Relaxed structures from a DFT study of the aqueous oxidation of the Si-Ge bond of Si(GeH3)2(OH)-GeH3 (a cluster model of SiGe) by H2O2; 3 further explicit waters, multistep oxidation

They can include metastable forms and fragments. Learned potentials proposed many of the starting structures.

The reactants' complex (3 Ge, 18 H, 6 O and 1 Si atoms, singlet), relaxed in B3LYP-D4 in a continuum of water:
28
pbc="F F F"
O -0.337 1.127 0.858
Si 0.443 1.017 -0.621
Ge 2.794 1.069 -0.185
Ge -0.139 2.903 -1.986
Ge -0.221 -0.959 -1.811
O -0.217 -1.75 2.515
O 0.226 -0.453 2.956
O 1.937 -2.615 1.166
O -2.97 0.883 0.748
O -2.589 -1.786 1.076
H -1.34 1.116 0.823
H 3.2 2.424 0.433
H 3.566 0.887 -1.507
H 3.25 -0.038 0.791
H -1.663 2.948 -2.239
H 0.567 2.822 -3.356
H 0.269 4.233 -1.315
H 0.557 -1.053 -3.142
H -1.728 -0.901 -2.147
H 0.026 -2.263 -1.023
H 0.576 -2.101 2.017
H 0.019 0.134 2.177
H 2.509 -1.836 1.061
H 1.627 -2.803 0.265
H -3.303 1.073 -0.142
H -2.394 -2.202 0.222
H -2.94 -0.107 0.812
H -1.725 -1.772 1.553

The products' complex (3 Ge, 18 H, 6 O and 1 Si atoms, singlet), relaxed in B3LYP-D4 in a continuum of water:
28
pbc="F F F"
O 0.047 -1.522 0.305
Si -0.581 -0.673 -0.981
Ge -2.967 -0.875 -0.993
Ge 0.487 -1.593 -2.919
Ge 1.111 2.03 -1.337
O -0.261 0.937 -0.809
O -1.299 -0.983 2.556
O 1.804 1.529 2.693
O -0.846 1.629 1.918
O 2.56 -0.545 1.05
H -0.445 -1.42 1.17
H -3.591 -0.15 0.22
H -3.411 -2.353 -0.944
H -3.562 -0.247 -2.272
H 0.342 -0.65 -4.131
H -0.158 -2.945 -3.29
H 1.992 -1.836 -2.678
H 1.392 2.915 -0.12
H 0.572 2.815 -2.54
H 2.286 1.111 -1.705
H -1.245 -0.001 2.415
H -2.239 -1.202 2.465
H 2.115 0.781 2.124
H 1.918 1.216 3.603
H -0.749 1.504 0.952
H 0.087 1.657 2.242
H 1.705 -0.948 0.773
H 2.933 -0.181 0.231

An intermediate (3 Ge, 18 H, 6 O and 1 Si atoms, singlet), relaxed in B3LYP-D4 in a continuum of water:
28
pbc="F F F"
O 1.294 -1.029 -0.859
Si -0.321 -0.437 -0.996
Ge 0.248 0.915 -3.058
Ge -1.953 -1.801 -2.116
Ge -1.139 1.536 0.137
O -0.591 -1.305 0.662
O -0.16 -2.701 0.654
O 0.702 -0.532 2.674
O 2.772 -0.05 1.233
O -0.314 1.522 3.898
H 1.822 -1.002 -1.671
H -0.987 1.442 -3.849
H 1.088 2.206 -2.795
H 1.087 0.16 -4.141
H -1.3 -2.689 -3.206
H -2.773 -2.747 -1.204
H -2.969 -0.899 -2.859
H -2.029 1.329 1.389
H -1.964 2.377 -0.867
H 0.048 2.426 0.582
H 0.087 -0.816 1.874
H 0.726 -2.622 0.241
H 0.311 0.288 3.129
H 1.578 -0.267 2.216
H 2.943 0.894 1.086
H 2.326 -0.367 0.407
H -0.896 2.001 3.284
H 0.363 2.169 4.156

An intermediate (3 Ge, 18 H, 6 O and 1 Si atoms, singlet), relaxed in B3LYP-D4 in a continuum of water:
28
pbc="F F F"
O -0.459 0.604 1.258
Si 0.629 0.399 -0.382
Ge 1.845 -1.386 0.671
Ge 1.433 2.641 -0.025
Ge 1.699 0.123 -2.621
O -2.11 -0.121 -0.718
O -0.782 0.054 -1.327
O -2.175 2.63 1.068
O -1.538 -1.584 2.257
O -1.729 -2.81 -0.199
H -0.901 -0.215 1.642
H 1.759 -1.444 2.215
H 1.335 -2.749 0.137
H 3.341 -1.299 0.29
H 0.685 3.628 -0.956
H 1.292 3.188 1.415
H 2.928 2.726 -0.411
H 3.243 0.338 -2.583
H 1.204 1.105 -3.724
H 1.525 -1.29 -3.256
H -0.845 -3.094 -0.487
H -2.113 -1.098 -0.579
H -2.619 2.59 0.206
H -1.148 1.329 1.211
H -1.625 -2.157 1.461
H -1.663 3.454 1.043
H -2.327 -3.538 -0.429
H -0.883 -2.024 2.82
